Relaxed surfaces of AgPt3Sn4 (P63/mmc)

Miller indices refer to the conventional cell with roughly a = 8.3 Å, c = 5.5 Å. A slab's termination, or an adsorbate's site, needn't be the most stable one. Unless it was free, the lattice is the bulk crystal's, which may come from another functional.

A (10-10) slab (4 Ag, 12 Pt and 16 Sn atoms), relaxed in r2SCAN with the first 12 atoms held:
32
Lattice="5.4808 0 0 0 8.4002 0 0 0 27.7903" pbc="T T F"
Pt 0 0 12.05
Pt 2.74 0 12.05
Ag 0 4.2 12.05
Ag 2.74 4.2 12.05
Sn 1.37 2.008 13.316
Sn 1.37 6.392 13.316
Sn 4.111 0 14.475
Sn 4.111 4.2 14.581
Pt 0 2.1 15.687
Pt 2.74 2.1 15.687
Pt 0 6.3 15.687
Pt 2.74 6.3 15.687
Sn 4.111 0 7.372
Sn 4.111 4.2 7.414
Pt 0.005 2.073 8.507
Pt 2.736 2.073 8.507
Pt 0.005 6.327 8.507
Pt 2.736 6.327 8.507
Sn 1.37 4.2 9.44
Sn 1.37 0 9.614
Sn 4.111 2.008 10.81
Sn 4.111 6.392 10.81
Sn 1.37 0 16.795
Sn 1.37 4.2 16.828
Sn 4.111 2.118 18.115
Sn 4.111 6.282 18.115
Pt 2.75 4.2 19.144
Pt 5.471 4.2 19.144
Ag 0.008 0 19.364
Ag 2.732 0 19.364
Sn 1.37 2.301 20.451
Sn 1.37 6.099 20.451

A (11-20) slab (6 Ag, 18 Pt and 24 Sn atoms), relaxed in r2SCAN with the first 16 atoms held:
48
Lattice="5.4808 0 0 0 14.5496 0 0 0 24.9924" pbc="T T F"
Pt 0 0 11.4
Pt 2.74 0 11.4
Sn 4.111 2.425 11.4
Sn 1.37 4.743 11.4
Ag 0 7.275 11.4
Ag 2.74 7.275 11.4
Sn 4.111 9.806 11.4
Sn 1.37 12.125 11.4
Sn 1.37 1.266 13.408
Sn 4.111 13.284 13.408
Pt 0 3.637 13.5
Pt 2.74 3.637 13.5
Pt 0 10.912 13.5
Pt 2.74 10.912 13.5
Sn 4.111 6.009 13.592
Sn 1.37 8.54 13.592
Ag 0 0 7.219
Ag 2.74 0 7.219
Sn 4.111 2.553 7.191
Sn 1.37 11.997 7.191
Sn 1.37 4.946 7.256
Sn 4.111 9.603 7.256
Pt 0 7.275 7.434
Pt 2.74 7.275 7.434
Pt 0.002 3.604 9.296
Pt 2.738 3.604 9.296
Sn 4.111 5.949 9.256
Sn 1.37 8.6 9.256
Pt 2.743 10.946 9.296
Pt 5.478 10.946 9.296
Sn 1.37 1.246 9.363
Sn 4.111 13.304 9.363
Sn 1.37 4.915 15.503
Sn 4.111 9.635 15.503
Sn 4.111 2.485 15.6
Pt 0 7.275 15.62
Pt 2.74 7.275 15.62
Sn 1.37 12.064 15.6
Ag 0 0 15.68
Ag 2.74 0 15.68
Pt 2.748 3.793 17.453
Pt 5.473 3.793 17.453
Pt 0.008 10.757 17.453
Pt 2.733 10.757 17.453
Sn 4.111 6.114 17.727
Sn 1.37 8.435 17.727
Sn 1.37 1.557 17.803
Sn 4.111 12.993 17.803

A (21-30) slab (8 Ag, 24 Pt and 32 Sn atoms), relaxed in r2SCAN with the first 24 atoms held:
64
Lattice="5.4808 0 0 0 22.2249 0 0 0 26.2346" pbc="T T F"
Sn 4.111 7.868 11.264
Sn 4.111 19.05 11.345
Pt 0 5.556 11.803
Pt 2.74 5.556 11.803
Pt 0 16.669 11.803
Pt 2.74 16.669 11.803
Sn 1.37 3.245 12.341
Sn 1.37 14.287 12.261
Sn 4.111 12.011 12.699
Sn 4.111 0.759 12.82
Ag 0 9.525 13.178
Ag 2.74 9.525 13.178
Pt 0 20.637 13.178
Pt 2.74 20.637 13.178
Sn 1.37 18.291 13.535
Sn 1.37 7.039 13.656
Sn 4.111 15.805 14.014
Sn 4.111 4.762 14.094
Pt 0 2.381 14.552
Pt 2.74 2.381 14.552
Pt 0 13.494 14.552
Pt 2.74 13.494 14.552
Sn 1.37 0 15.011
Sn 1.37 11.182 15.091
Sn 4.111 18.297 7.39
Ag 0.002 15.781 7.728
Ag 2.739 15.781 7.728
Sn 1.37 13.278 8.138
Sn 4.111 11.024 8.636
Sn 4.111 22.024 8.624
Pt 0.003 8.746 9.209
Pt 2.737 8.746 9.209
Pt 0.016 19.77 9.155
Pt 2.724 19.77 9.155
Sn 1.37 6.409 9.522
Sn 1.37 17.475 9.545
Sn 4.111 4.166 9.887
Sn 4.111 15.021 10.082
Ag 2.745 1.64 10.42
Ag 5.476 1.64 10.42
Pt 0.001 12.698 10.429
Pt 2.739 12.698 10.429
Sn 1.37 10.365 10.788
Sn 1.37 21.402 10.846
Sn 4.111 19.924 15.433
Sn 4.111 8.634 15.611
Pt 2.747 6.315 15.856
Pt 5.475 6.315 15.856
Ag 0 17.493 15.992
Ag 2.74 17.493 15.992
Sn 1.37 3.995 16.343
Sn 1.37 15.035 16.378
Sn 4.111 1.598 16.824
Sn 4.111 12.626 16.791
Pt 2.759 21.472 17.106
Pt 5.462 21.472 17.106
Pt 2.753 10.317 17.245
Pt 5.468 10.317 17.245
Sn 1.37 7.968 17.554
Sn 1.37 19.335 17.861
Sn 4.111 16.447 18.38
Pt 0.002 14.167 18.456
Pt 2.738 14.167 18.456
Sn 1.37 11.904 18.961

A (30-31) slab (10 Ag, 30 Pt and 40 Sn atoms), relaxed in r2SCAN with the first 33 atoms held:
80
Lattice="8.4002 0 0 4.2001 17.9798 0 0 0 26.5967" pbc="T T F"
Sn 8.4 4.303 11.081
Pt 2.1 8.553 11.635
Pt 6.3 8.553 11.635
Pt 4.2 17.542 11.635
Ag 8.4 17.542 11.635
Sn 4.2 12.802 12.19
Sn 6.208 15.777 12.238
Sn 10.592 15.777 12.238
Sn 8.4 12.759 12.287
Ag 4.2 2.069 12.744
Pt 8.4 2.069 12.744
Pt 6.3 11.059 12.744
Pt 10.5 11.059 12.744
Sn 2.008 6.34 13.25
Sn 6.392 6.34 13.25
Sn 4.2 9.358 13.201
Sn 8.4 9.315 13.298
Ag 4.2 4.575 13.853
Pt 8.4 4.575 13.853
Pt 6.3 13.565 13.853
Pt 10.5 13.565 13.853
Sn 4.2 17.814 14.407
Sn 2.008 2.81 14.456
Sn 6.392 2.81 14.456
Sn 8.4 17.771 14.504
Ag 4.2 7.081 14.962
Pt 8.4 7.081 14.962
Pt 6.3 16.071 14.962
Pt 10.5 16.071 14.962
Sn 4.2 14.37 15.419
Sn 6.392 11.352 15.467
Sn 10.408 11.352 15.467
Sn 8.4 14.327 15.516
Pt 10.481 16.358 7.709
Sn 8.359 2.67 7.921
Sn 4.173 2.68 7.973
Pt 6.241 0.98 8.423
Pt 2.036 0.968 8.468
Sn 8.238 17.265 8.647
Ag 8.443 9.881 8.656
Sn 10.684 14.061 8.755
Sn 6.184 14.219 8.832
Sn 4.24 17.263 8.865
Ag 8.438 12.471 9.437
Pt 2.041 3.526 9.494
Pt 6.321 3.505 9.523
Pt 4.249 12.442 9.592
Sn 8.383 7.537 9.957
Sn 4.209 7.657 10.03
Sn 6.157 10.71 9.995
Sn 10.747 10.682 9.997
Pt 4.219 15.048 10.507
Ag 8.414 15.034 10.473
Pt 2.093 6.007 10.607
Pt 6.297 5.985 10.625
Sn 4.181 4.331 10.933
Sn 2.019 1.336 11.089
Sn 6.385 1.291 11.05
Pt 8.424 9.631 15.964
Pt 2.042 0.589 16.073
Pt 6.338 0.59 16.062
Ag 4.197 9.608 16.059
Sn 8.474 4.866 16.611
Sn 1.949 7.886 16.703
Sn 4.036 4.905 16.835
Sn 6.46 8.069 16.81
Pt 2.069 3.179 17.062
Pt 6.23 3.156 17.068
Pt 8.4 12.113 17.074
Ag 4.197 12.104 17.168
Sn 4.174 1.538 17.659
Sn 8.365 1.541 17.682
Sn 6.26 16.367 17.711
Sn 10.542 16.365 17.706
Pt 6.309 5.735 17.772
Pt 8.395 14.654 18.158
Ag 4.2 14.624 18.327
Sn 6.473 12.865 18.776
Sn 10.325 12.876 18.77
Pt 8.404 17.263 18.87
